Relaxed structures from a DFT study of a recoiling O atom in Al2O3; corundum structure, bonded to 4 Al, 190-atom cell at 0 K, 54° from pointing at a bonded neighbour, on a line that passes 0.7 Å from the O atom 2.6 Å ahead

They can include metastable forms, forms that only their symmetry keeps from distorting, and reference structures, such as a clean host or a free molecule. Many lattices were held, and may come from another functional. Learned potentials proposed many of the starting structures, and made any amorphous part.

A supercell after a recoil (76 Al and 114 O atoms), relaxed in r2SCAN:
190
Lattice="11.8813 -1.3719 -4.3244 -7.1288 -9.6036 -4.3244 -4.7525 10.9755 -4.3244" pbc="T T T"
Al 0.071 -0.004 -11.11
Al 0.059 -2.758 -10.618
Al -2.317 1.372 -10.642
Al 2.446 1.381 -10.626
O -3.981 -1.208 -9.88
O 3.166 -5.394 -9.794
O 0.992 -4.133 -9.793
O -1.592 -2.872 -9.753
O 3.158 -2.862 -9.782
O 0.789 -1.274 -9.782
O -6.161 0 -9.79
O -1.388 0.006 -9.803
O 3.358 -0.005 -9.785
O -3.959 1.269 -9.791
O 0.798 1.253 -9.787
O -1.574 2.842 -9.792
O 3.173 2.849 -9.789
O 0.985 4.111 -9.792
O 3.18 5.374 -9.787
Al 4.795 -5.507 -8.954
Al -2.333 -1.326 -9.012
Al 4.818 2.726 -8.952
Al 0.115 -5.526 -8.944
Al -7.073 -1.375 -8.945
Al 2.44 -1.375 -8.943
Al -4.684 2.738 -8.945
Al 0.07 2.729 -8.945
Al 2.443 6.849 -8.95
Al 4.828 -8.247 -8.473
Al -2.226 -4.226 -8.49
Al 2.446 -4.126 -8.469
Al -9.452 -0.005 -8.465
Al -4.701 -0.001 -8.472
Al 0.069 -0.015 -8.461
Al 4.828 -0.019 -8.469
Al -2.305 4.101 -8.463
Al 2.452 4.097 -8.482
Al 4.821 8.222 -8.469
O -3.563 -2.468 -8.098
O 3.907 -9.611 -7.63
O 1.721 -8.351 -7.63
O 6.469 -8.341 -7.63
O -0.648 -6.779 -7.624
O 4.113 -6.759 -7.628
O -3.226 -5.534 -7.645
O 1.564 -5.52 -7.633
O -5.434 -4.253 -7.601
O -0.572 -4.283 -7.635
O 4.104 -4.247 -7.626
O 6.474 -2.668 -7.631
O -7.809 -2.648 -7.628
O 1.724 -2.647 -7.623
O -10.364 -1.382 -7.621
O -0.859 -1.383 -7.62
O 3.906 -1.389 -7.625
O -5.685 -1.335 -7.61
O -7.827 -0.103 -7.617
O -3.029 -0.125 -7.633
O 1.716 -0.123 -7.625
O 6.475 -0.137 -7.63
O -10.172 1.479 -7.626
O -5.419 1.474 -7.625
O -0.66 1.466 -7.626
O 4.096 1.459 -7.627
O -7.98 2.738 -7.626
O -3.224 2.73 -7.624
O 1.528 2.731 -7.628
O 6.285 2.718 -7.627
O -5.411 3.994 -7.627
O -0.658 3.99 -7.625
O 4.103 3.979 -7.639
O -3.029 5.581 -7.618
O 1.715 5.582 -7.636
O 6.463 5.581 -7.615
O -0.842 6.844 -7.625
O 3.906 6.849 -7.626
O 1.707 8.106 -7.647
O 6.46 8.109 -7.612
O 4.093 9.713 -7.642
O -2.619 -3.025 -7.146
Al -2.302 -6.881 -6.784
Al 2.455 -6.877 -6.781
Al 7.165 -6.807 -6.827
Al -9.45 -2.761 -6.79
Al 0.089 -2.764 -6.775
Al 4.828 -2.759 -6.787
Al 7.201 1.346 -6.792
Al -7.07 1.368 -6.785
Al -2.31 1.357 -6.791
Al 2.448 1.358 -6.786
Al -4.677 5.466 -6.778
Al 0.076 5.471 -6.785
Al 4.808 5.462 -6.798
Al 2.433 9.597 -6.809
Al -4.798 -2.731 -6.741
Al -2.314 -9.612 -6.304
Al -4.689 -5.506 -6.299
Al 0.085 -5.505 -6.302
Al 4.817 -5.504 -6.303
Al -7.104 -1.356 -6.307
Al 2.456 -1.386 -6.301
Al 7.203 -1.391 -6.313
Al -4.683 2.722 -6.303
Al 0.071 2.728 -6.304
Al 4.827 2.716 -6.313
Al 9.577 2.723 -6.314
Al -7.048 6.839 -6.295
Al -2.305 6.845 -6.298
Al 2.449 6.839 -6.313
Al -2.248 -1.382 -6.229
O -3.959 -9.722 -5.465
O -6.328 -8.134 -5.465
O -1.578 -8.13 -5.464
O -3.763 -6.875 -5.465
O 0.994 -6.872 -5.46
O -6.338 -5.61 -5.454
O -1.578 -5.597 -5.471
O 3.181 -5.615 -5.46
O 0.824 -4.03 -5.459
O 5.557 -4.028 -5.481
O -6.183 -2.751 -5.455
O 3.371 -2.764 -5.464
O 8.119 -2.759 -5.467
O -3.951 -1.518 -5.502
O 0.819 -1.491 -5.459
O 5.554 -1.499 -5.471
O -6.34 0.097 -5.457
O 3.18 0.093 -5.465
O 7.932 0.09 -5.471
O -3.764 1.342 -5.468
O 5.745 1.35 -5.468
O 0.991 1.358 -5.463
O 10.494 1.358 -5.466
O -6.33 2.62 -5.465
O -1.578 2.618 -5.466
O 3.179 2.609 -5.469
O 7.938 2.606 -5.469
O -3.952 4.204 -5.465
O 0.798 4.211 -5.463
O 5.584 4.189 -5.468
O 3.371 5.412 -5.522
O -6.135 5.468 -5.455
O -1.385 5.473 -5.463
O -3.95 6.733 -5.452
O 0.808 6.741 -5.455
O -6.326 8.326 -5.456
O -1.582 8.329 -5.462
O -3.767 9.591 -5.455
O -4.015 -4.058 -5.391
O -1.313 -2.746 -5.367
O -1.56 0.103 -5.449
Al -4.681 -8.241 -4.62
Al -2.311 -4.126 -4.607
Al 2.455 -4.135 -4.617
Al -4.679 -0.05 -4.636
Al 0.09 -0.015 -4.609
Al 4.824 -0.018 -4.626
Al 9.578 -0.014 -4.628
Al -2.307 4.098 -4.626
Al 2.448 4.095 -4.628
Al -4.683 8.215 -4.613
Al -2.308 -6.868 -4.143
Al -4.734 -2.866 -4.061
Al 0.088 -2.766 -4.115
Al 4.819 -2.758 -4.147
Al -2.305 1.353 -4.143
Al 2.453 1.359 -4.144
Al 7.201 1.351 -4.15
Al -4.688 5.468 -4.139
Al 0.064 5.474 -4.142
O -3.026 -5.392 -3.292
O -0.836 -4.139 -3.278
O -3.032 -2.872 -3.294
O 1.728 -2.869 -3.291
O -0.644 -1.272 -3.283
O 4.092 -1.277 -3.306
O -3.219 -0.028 -3.312
O 1.536 -0.011 -3.298
O 6.278 -0.013 -3.31
O -0.658 1.248 -3.299
O 4.096 1.244 -3.301
O -3.034 2.832 -3.306
O 1.715 2.835 -3.301
O -0.852 4.099 -3.303
O -3.041 5.357 -3.303
Al -2.301 -1.39 -2.458
Al 2.451 -1.384 -2.457
Al 0.069 2.726 -2.466
Al 0.071 -0.013 -1.974
O -1.575 -0.123 -1.139
